Relaxed structures from a DFT study of Si on Hf's site next to interstitial H in HfO2 (P21/c)

They can include metastable forms, forms that only their symmetry keeps from distorting, and reference structures, such as a clean host or a free molecule. Many lattices were held, and may come from another functional. Learned potentials proposed many of the starting structures, and made any amorphous part.

A supercell with the defect (1 H, 31 Hf, 64 O and 1 Si atoms, charge -1), relaxed in r2SCAN:
97
Lattice="1.7293 0 -10.4475 9.3624 0 5.2101 -5.1136 -10.3633 0.0068" pbc="T T T"
O -1.327 -8.642 -9.638
Hf 0.409 -2.371 -9.364
Hf -2.486 -10.152 -8.927
O 4.344 -0.852 -8.653
O -0.803 -6.105 -8.572
O 1.037 -9.025 -7.943
O 1.05 -3.861 -7.94
O 1.546 -6.53 -7.78
O 1.553 -1.349 -7.731
O -1.752 -9.474 -6.995
O 3.361 -4.325 -7.028
Hf 0.038 -5.376 -6.751
Hf 5.081 -5.412 -6.745
Hf 5.107 -0.233 -6.734
Hf 2.14 -7.98 -6.276
Hf 2.193 -2.816 -6.291
Hf 7.301 -2.82 -6.31
O 3.95 -6.939 -6.063
O 3.905 -1.733 -6.032
O -1.281 -6.84 -5.93
O 0.757 -9.256 -5.4
O 5.741 -9.112 -5.352
O 1.286 -6.279 -5.289
O 0.569 -3.871 -5.333
O 5.731 -3.949 -5.335
O 6.243 -6.441 -5.121
O 6.224 -1.338 -5.096
O 1.108 -1.249 -5.107
O 2.947 -8.63 -4.412
O -2.279 -8.504 -4.379
O 2.909 -3.459 -4.409
O 8.079 -3.508 -4.444
Si -1.156 -7.314 -4.344
Hf 4.641 -7.553 -4.169
Hf -0.464 -2.372 -4.132
Hf 4.646 -2.394 -4.13
H 0.129 -7.699 -3.952
Hf -3.364 -10.165 -3.673
Hf 1.725 -10.122 -3.699
Hf 1.711 -5.019 -3.712
Hf 6.882 -4.975 -3.697
O 3.494 -0.825 -3.452
O -1.673 -6.061 -3.435
O 3.489 -6.034 -3.439
O 8.579 -0.898 -3.431
O 5.304 -9.044 -2.759
O 5.309 -3.881 -2.731
O 0.169 -3.822 -2.72
O 0.299 -9.175 -2.546
O 5.781 -6.533 -2.522
O 5.78 -1.398 -2.51
O 0.691 -1.31 -2.509
O 0.798 -6.363 -2.337
O -2.611 -9.492 -1.801
O 2.611 -9.434 -1.834
O 2.534 -4.267 -1.811
O 7.628 -4.305 -1.813
Hf 9.32 -0.241 -1.554
Hf -0.843 -5.409 -1.507
Hf 4.2 -5.387 -1.544
Hf 4.262 -0.183 -1.528
Hf 6.337 -8.016 -1.176
Hf 1.314 -7.988 -1.122
Hf 1.339 -2.803 -1.096
Hf 6.435 -2.82 -1.099
O -2.07 -6.889 -0.802
O 3.08 -6.916 -0.82
O 3.045 -1.718 -0.814
O 8.138 -1.712 -0.81
O -0.265 -9.091 -0.06
O 4.886 -9.117 -0.135
O -0.233 -3.935 -0.108
O 4.852 -3.91 -0.111
O 0.231 -6.442 0.137
O 5.362 -6.417 0.095
O 0.242 -1.255 0.108
O 5.365 -1.239 0.107
O 2.079 -8.641 0.786
O 7.168 -3.46 0.804
O 2.063 -3.444 0.811
Hf -1.316 -7.564 1.095
Hf 3.786 -7.55 1.068
Hf 3.78 -2.345 1.068
Hf 0.888 -10.12 1.535
Hf 0.898 -4.973 1.519
Hf 5.941 -4.917 1.52
O 2.63 -6.034 1.781
O 7.724 -0.861 1.796
O 4.44 -9.022 2.483
O 4.415 -3.829 2.499
O 4.927 -6.507 2.71
O 4.932 -1.334 2.722
O 1.65 -9.473 3.402
O 6.756 -4.313 3.38
Hf 8.453 -0.203 3.68
Hf 5.578 -7.984 4.128
O 7.293 -1.724 4.408

A supercell with the defect (1 H, 31 Hf, 64 O and 1 Si atoms, charge -1), relaxed in HSE06:
97
Lattice="1.7293 0 -10.4475 9.3624 0 5.2101 -5.1136 -10.3633 0.0068" pbc="T T T"
O -1.317 -8.657 -9.653
Hf 0.404 -2.37 -9.363
Hf -2.48 -10.152 -8.926
O -0.811 -6.118 -8.556
O 4.333 -0.869 -8.636
O 1.047 -9.026 -7.948
O 1.06 -3.865 -7.947
O 1.538 -6.528 -7.777
O 1.541 -1.349 -7.722
O -1.744 -9.463 -7.008
O 3.37 -4.31 -7.044
Hf 0.039 -5.373 -6.753
Hf 5.077 -5.412 -6.745
Hf 5.106 -0.233 -6.732
Hf 2.144 -7.979 -6.275
Hf 2.198 -2.815 -6.289
Hf 7.305 -2.82 -6.309
O 3.943 -6.923 -6.046
O 3.896 -1.717 -6.013
O -1.291 -6.826 -5.92
O 0.773 -9.262 -5.406
O 5.752 -9.111 -5.359
O 1.276 -6.279 -5.288
O 0.577 -3.865 -5.341
O 5.743 -3.95 -5.343
O 6.234 -6.444 -5.113
O 6.214 -1.343 -5.087
O 1.097 -1.25 -5.097
O 8.089 -3.522 -4.46
O 2.959 -8.644 -4.43
O -2.279 -8.509 -4.393
O 2.919 -3.476 -4.426
Si -1.164 -7.314 -4.343
Hf 4.638 -7.553 -4.169
Hf -0.468 -2.372 -4.133
Hf 4.642 -2.393 -4.128
H 0.119 -7.712 -3.945
Hf -3.363 -10.165 -3.668
Hf 1.733 -10.122 -3.699
Hf 1.714 -5.022 -3.712
Hf 6.888 -4.976 -3.697
O -1.685 -6.073 -3.423
O 3.478 -6.051 -3.423
O 8.57 -0.914 -3.414
O 3.484 -0.838 -3.435
O 5.318 -9.045 -2.766
O 5.319 -3.886 -2.739
O 0.179 -3.823 -2.728
O 0.314 -9.187 -2.541
O 5.77 -6.533 -2.514
O 5.767 -1.402 -2.502
O 0.682 -1.306 -2.5
O 0.79 -6.359 -2.331
O 2.627 -9.414 -1.855
O -2.601 -9.478 -1.815
O 2.544 -4.252 -1.829
O 7.638 -4.289 -1.83
Hf 9.316 -0.241 -1.553
Hf -0.844 -5.407 -1.506
Hf 4.195 -5.387 -1.545
Hf 4.26 -0.182 -1.528
Hf 6.341 -8.017 -1.178
Hf 1.32 -7.989 -1.122
Hf 1.345 -2.805 -1.096
Hf 6.44 -2.821 -1.1
O -2.079 -6.874 -0.786
O 3.069 -6.898 -0.802
O 3.033 -1.703 -0.796
O 8.126 -1.693 -0.792
O -0.255 -9.086 -0.064
O 4.894 -9.116 -0.145
O -0.222 -3.933 -0.116
O 4.863 -3.907 -0.119
O 0.221 -6.441 0.142
O 5.349 -6.417 0.103
O 0.231 -1.256 0.118
O 5.352 -1.237 0.114
O 2.09 -8.658 0.767
O 2.074 -3.461 0.792
O 7.177 -3.474 0.787
Hf -1.318 -7.563 1.095
Hf 3.783 -7.548 1.068
Hf 3.776 -2.343 1.067
Hf 0.892 -10.119 1.536
Hf 0.902 -4.973 1.518
Hf 5.944 -4.914 1.519
O 2.619 -6.05 1.798
O 7.714 -0.877 1.815
O 4.45 -9.022 2.477
O 4.425 -3.829 2.491
O 4.917 -6.504 2.718
O 4.922 -1.332 2.73
O 1.66 -9.457 3.386
O 6.765 -4.297 3.364
Hf 8.448 -0.203 3.682
Hf 5.583 -7.984 4.129
O 7.283 -1.707 4.428

A supercell with the defect (1 H, 31 Hf, 64 O and 1 Si atoms, charge -1), relaxed in PBEsol:
97
Lattice="1.7293 0 -10.4475 9.3624 0 5.2101 -5.1136 -10.3633 0.0068" pbc="T T T"
O -1.326 -8.64 -9.639
Hf 0.411 -2.366 -9.364
Hf -2.489 -10.147 -8.927
O 4.342 -0.85 -8.653
O -0.802 -6.099 -8.576
O 1.038 -9.023 -7.941
O 1.05 -3.859 -7.938
O 1.545 -6.53 -7.78
O 1.552 -1.35 -7.733
O -1.753 -9.476 -6.998
O 3.363 -4.326 -7.029
Hf 0.039 -5.379 -6.753
Hf 5.083 -5.416 -6.745
Hf 5.108 -0.237 -6.733
Hf 2.137 -7.985 -6.278
Hf 2.19 -2.821 -6.291
Hf 7.299 -2.824 -6.312
O 3.945 -6.937 -6.061
O 3.902 -1.732 -6.03
O -1.284 -6.841 -5.944
O 0.752 -9.252 -5.395
O 5.741 -9.112 -5.35
O 1.276 -6.286 -5.285
O 0.569 -3.873 -5.33
O 5.731 -3.949 -5.334
O 6.242 -6.44 -5.124
O 1.107 -1.25 -5.109
O 6.222 -1.334 -5.099
O 2.948 -8.631 -4.415
O -2.283 -8.508 -4.386
O 2.911 -3.461 -4.41
O 8.08 -3.504 -4.445
Si -1.141 -7.316 -4.347
Hf 4.642 -7.548 -4.169
Hf -0.463 -2.367 -4.132
Hf 4.646 -2.388 -4.13
H 0.158 -7.712 -3.93
Hf -3.368 -10.161 -3.673
Hf 1.726 -10.12 -3.698
Hf 1.707 -5.014 -3.713
Hf 6.879 -4.969 -3.699
O -1.673 -6.055 -3.434
O 3.485 -6.033 -3.439
O 8.577 -0.898 -3.43
O 3.491 -0.826 -3.449
O 5.3 -9.043 -2.758
O 5.309 -3.878 -2.73
O 0.169 -3.821 -2.717
O 0.3 -9.172 -2.546
O 5.78 -6.533 -2.527
O 5.78 -1.397 -2.513
O 0.69 -1.312 -2.511
O 0.799 -6.366 -2.338
O -2.609 -9.493 -1.802
O 2.613 -9.432 -1.836
O 2.534 -4.269 -1.812
O 7.629 -4.304 -1.814
Hf 9.322 -0.246 -1.554
Hf -0.841 -5.413 -1.507
Hf 4.202 -5.392 -1.545
Hf 4.264 -0.187 -1.527
Hf 6.333 -8.019 -1.176
Hf 1.314 -7.992 -1.119
Hf 1.337 -2.808 -1.096
Hf 6.432 -2.825 -1.1
O -2.071 -6.891 -0.802
O 3.08 -6.918 -0.82
O 3.043 -1.719 -0.813
O 8.136 -1.713 -0.809
O -0.264 -9.091 -0.059
O 4.882 -9.12 -0.132
O -0.232 -3.935 -0.106
O 4.851 -3.911 -0.111
O 0.231 -6.441 0.136
O 5.362 -6.416 0.092
O 0.241 -1.253 0.105
O 5.364 -1.237 0.104
O 2.08 -8.639 0.787
O 7.168 -3.457 0.803
O 2.064 -3.442 0.81
Hf -1.315 -7.558 1.095
Hf 3.79 -7.546 1.069
Hf 3.782 -2.34 1.069
Hf 0.886 -10.116 1.535
Hf 0.896 -4.967 1.519
Hf 5.94 -4.914 1.518
O 2.628 -6.033 1.782
O 7.722 -0.86 1.796
O 4.44 -9.021 2.486
O 4.415 -3.827 2.501
O 4.927 -6.508 2.707
O 4.931 -1.333 2.719
O 1.652 -9.473 3.401
O 6.757 -4.313 3.379
Hf 8.455 -0.208 3.681
Hf 5.576 -7.989 4.127
O 7.291 -1.723 4.409

A supercell with the defect (1 H, 31 Hf, 64 O and 1 Si atoms, charge -1), relaxed in RPBE:
97
Lattice="1.7293 0 -10.4475 9.3624 0 5.2101 -5.1136 -10.3633 0.0068" pbc="T T T"
O -1.351 -8.607 -9.607
Hf 0.411 -2.367 -9.368
Hf -2.492 -10.151 -8.927
O 4.366 -0.817 -8.689
O -0.784 -6.071 -8.607
O 1.02 -9.02 -7.933
O 1.034 -3.853 -7.933
O 1.558 -6.534 -7.785
O 1.569 -1.352 -7.743
O -1.773 -9.504 -6.97
O 3.34 -4.356 -6.998
Hf 0.037 -5.376 -6.752
Hf 5.082 -5.413 -6.748
Hf 5.108 -0.23 -6.734
Hf 2.128 -7.982 -6.273
Hf 2.187 -2.816 -6.292
Hf 7.298 -2.822 -6.314
O 3.963 -6.971 -6.097
O 3.924 -1.765 -6.066
O -1.252 -6.882 -5.965
O 0.715 -9.237 -5.384
O 5.724 -9.115 -5.342
O 1.288 -6.283 -5.287
O 0.555 -3.88 -5.323
O 5.714 -3.95 -5.327
O 6.253 -6.434 -5.134
O 6.237 -1.325 -5.107
O 1.123 -1.246 -5.12
O 2.919 -8.598 -4.379
O -2.272 -8.495 -4.354
Si -1.118 -7.32 -4.355
O 8.059 -3.477 -4.415
O 2.887 -3.425 -4.376
Hf 4.641 -7.552 -4.173
Hf -0.461 -2.37 -4.133
Hf 4.647 -2.391 -4.134
H 0.17 -7.685 -3.937
Hf -3.361 -10.165 -3.676
Hf 1.709 -10.117 -3.698
Hf 1.706 -5.018 -3.712
Hf 6.874 -4.972 -3.698
O -1.639 -6.031 -3.475
O 3.511 -5.998 -3.474
O 8.596 -0.864 -3.466
O 3.517 -0.793 -3.487
O 5.281 -9.041 -2.751
O 5.294 -3.87 -2.722
O 0.154 -3.82 -2.71
O 0.27 -9.149 -2.556
O 5.798 -6.538 -2.535
O 5.799 -1.391 -2.52
O 0.706 -1.318 -2.521
O 0.81 -6.374 -2.351
O -2.634 -9.528 -1.769
O 2.577 -9.473 -1.796
O 2.514 -4.3 -1.776
O 7.603 -4.341 -1.778
Hf 9.323 -0.243 -1.558
Hf -0.839 -5.414 -1.513
Hf 4.204 -5.391 -1.545
Hf 4.262 -0.183 -1.529
Hf 6.335 -8.017 -1.17
Hf 1.306 -7.987 -1.121
Hf 1.334 -2.804 -1.096
Hf 6.429 -2.819 -1.097
O 3.104 -6.955 -0.856
O -2.051 -6.923 -0.836
O 3.068 -1.752 -0.848
O 8.16 -1.748 -0.843
O -0.28 -9.099 -0.054
O 4.876 -9.122 -0.121
O -0.248 -3.941 -0.1
O 4.837 -3.918 -0.103
O 0.244 -6.441 0.129
O 5.381 -6.417 0.084
O 0.256 -1.249 0.094
O 5.381 -1.237 0.098
O 2.054 -8.605 0.823
O 2.038 -3.407 0.845
O 7.147 -3.426 0.838
Hf -1.317 -7.562 1.093
Hf 3.789 -7.552 1.066
Hf 3.784 -2.346 1.068
Hf 0.883 -10.121 1.537
Hf 0.893 -4.97 1.519
Hf 5.942 -4.923 1.519
O 2.652 -5.998 1.745
O 7.746 -0.825 1.759
O 4.426 -9.019 2.492
O 4.401 -3.827 2.507
O 4.942 -6.513 2.698
O 4.946 -1.338 2.712
O 1.624 -9.509 3.438
O 6.738 -4.347 3.408
Hf 8.457 -0.203 3.677
Hf 5.573 -7.986 4.126
O 7.316 -1.758 4.37
